Relaxed point defects in Dy6BiO12 (R-3)

Each is one defect in a periodic cell, named by the atoms that it adds and removes. Nearby atoms may have rearranged, and its site needn't be the most stable one. Unless it was free, the lattice is the bulk crystal's, which may come from another functional.

One interstitial H atom (Bi2Dy12HO24, net moment 1 μB), relaxed in r2SCAN with the lattice free:
39
Lattice="-9.9901 -5.7528 -6.218 5.0468 8.5722 9.298 10.0141 11.498 3.0783" pbc="T T T"
O -8.794 -4.375 -5.222
O -5.649 -1.112 -4.161
Bi -5.018 -2.85 -3.121
Dy -4.262 0.626 -2.955
O -2.939 2.484 -2.637
O -3.781 -1.478 -2.114
O -0.595 1.714 -1.095
O -4.205 0.93 -0.655
Dy -2.637 2.427 -0.259
Dy 0.788 3.567 0.176
Dy 1.513 7.546 0.156
O 2.03 5.444 0.539
O -1.282 4.11 0.607
O 3.219 8.936 1.01
O -3.153 2.417 1.976
O 1.301 7.382 2.443
O 0.783 3.786 2.459
O -1.802 5.956 2.81
Dy -1.442 3.711 2.855
Dy 2.266 5.391 2.867
Bi -4.918 2.807 3.047
Dy 2.682 8.998 3.221
Dy 6.512 10.44 3.179
O 4.265 10.504 3.64
O 3.695 7.03 3.744
H -1.67 5.897 3.778
O 8.227 11.801 4.086
O 1.812 5.362 5.136
O 6.337 10.14 5.465
O 2.985 8.942 5.605
Dy 4.301 10.8 5.946
Dy 3.521 6.734 6.023
Dy 7.721 11.794 6.244
O 9.215 13.297 6.831
O 5.746 12.546 7.19
O 8.828 15.877 8.154
Dy 9.252 13.808 9.103
O 10.602 15.464 10.297
O 13.866 18.671 11.337

One O vacancy (Bi6Dy36O71, net moment 2 μB), relaxed in r2SCAN:
113
Lattice="4.9091 -8.4528 0.1078 19.8844 -11.2054 6.4076 -9.9463 -0.1913 9.2731" pbc="T T T"
O 3.634 -4.373 0.73
O 0.559 -1.739 1.045
O 6.104 -7.088 1.173
O 1.726 -6.02 2.109
O 8.598 -7.062 2.282
O 5.691 -4.603 2.584
O 7.747 -10.807 2.761
Dy 9.228 -9.139 3.019
Dy 3.403 -4.601 2.998
Dy 12.238 -11.609 3.08
Bi 9.914 -5.615 3.203
Dy 0.668 -2.425 3.247
Dy 6.369 -6.485 3.318
Dy 2.605 -8.157 3.376
O 4.15 -6.6 3.741
O -1.317 -1.686 3.7
O 13.569 -9.959 3.936
O 0.523 -7.469 4.195
O 1.159 -4.399 4.193
O 13.026 -13.653 4.321
O 16.058 -12.693 4.33
O 10.509 -7.341 4.263
O 3.735 -4.22 5.224
O -3.202 -3.274 5.175
O 11.647 -11.603 5.301
O 9.189 -9.538 5.301
O 6.278 -7.041 5.513
O 5.754 -10.297 5.559
O 2.889 -8.235 5.663
O 15.637 -10.269 5.786
O 12.844 -8.061 5.801
Dy 3.426 -10.318 6.096
Dy 4.111 -6.397 6.061
Dy 19.099 -14.671 6.221
Dy 13.369 -10.265 6.211
Bi -4.981 -2.91 6.225
Dy 22.154 -17.243 6.309
Bi 9.86 -11.313 6.349
Dy 7.245 -8.901 6.353
Dy -2.336 -5.345 6.412
Dy 1.498 -3.904 6.425
Dy 16.364 -12.247 6.539
Dy 0.803 -7.846 6.484
Dy 10.648 -7.83 6.531
Dy 12.496 -13.729 6.558
O -0.746 -3.855 6.82
O 2.037 -5.986 6.878
O 16.904 -14.449 6.962
O 14.086 -12.25 6.963
O -1.33 -7.297 6.963
O 8.601 -7.194 7.034
O 1.173 -9.991 7.328
O -4.399 -4.661 7.269
O 10.471 -13.041 7.401
O 8.096 -10.96 7.426
O 11.08 -9.925 7.361
O 22.982 -19.32 7.518
O -8.145 -0.505 8.267
O 3.753 -9.883 8.359
O 13.661 -9.849 8.427
O 4.386 -6.816 8.355
O 19.26 -15.214 8.492
O 6.762 -8.892 8.482
O 16.181 -12.555 8.805
O 6.206 -12.545 8.836
O 0.723 -7.591 8.814
O -2.062 -5.421 8.81
O 15.594 -15.985 8.938
O 12.804 -13.767 8.954
Dy 4.157 -11.984 9.226
Dy -1.526 -7.607 9.243
Dy 2.292 -6.066 9.167
Dy 17.185 -14.507 9.344
Dy 14.137 -11.935 9.287
Dy 13.362 -15.937 9.437
Dy 1.463 -9.571 9.535
Bi 4.922 -8.525 9.457
Dy -4.271 -5.163 9.517
Dy -7.305 -2.602 9.508
Bi 19.821 -16.962 9.555
Dy 11.415 -9.506 9.602
Dy 10.623 -13.522 9.693
Dy 7.563 -10.942 9.672
O 1.973 -11.765 9.974
O 11.953 -11.685 10.031
O -0.786 -9.587 9.997
O 9.175 -9.466 10.074
O 8.579 -12.906 10.171
O 5.485 -10.255 10.513
O 3.129 -8.196 10.453
O 18.035 -16.577 10.576
O 11.075 -15.607 10.567
O 1.752 -6.135 11.442
O 4.318 -12.532 11.506
O 14.299 -12.425 11.549
O 13.653 -15.503 11.634
O 1.271 -9.854 11.839
O 16.174 -18.221 11.998
O 10.666 -13.195 12.017
O 7.863 -10.995 12.043
Dy 8.392 -13.197 12.436
Dy 12.277 -11.718 12.427
Dy 14.126 -17.6 12.471
Dy 2.628 -8.185 12.684
Dy 11.408 -15.164 12.775
Dy 5.676 -10.779 12.764
O 11.919 -17.377 13.2
O 9.127 -15.169 13.203
O 13.11 -13.789 13.674
O 8.696 -12.765 14.648
O 14.285 -18.097 14.734
O 11.21 -15.47 15.046
Bi 9.922 -11.393 15.672
